Relaxed crystal structures

Li3Cr3VO8 (C2/m), relaxed in r2SCAN+U:
{"group": "C2/m", "cell": {"a": 10.031, "b": 5.876, "c": 5.86, "beta": 125.65}, "sites": [["Li", "2a", 0, 0, 0], ["Li", "4e", 0.25, 0.25, 0], ["Cr", "2d", 0, 0.5, 0.5], ["Cr", "4f", 0.25, 0.25, 0.5], ["V", "2b", 0, 0.5, 0], ["O", "4i", 0.2553, 0, 0.2742], ["O", "4i", 0.2671, 0, 0.7496], ["O", "8j", 0.0057, 0.2757, 0.2486]]}
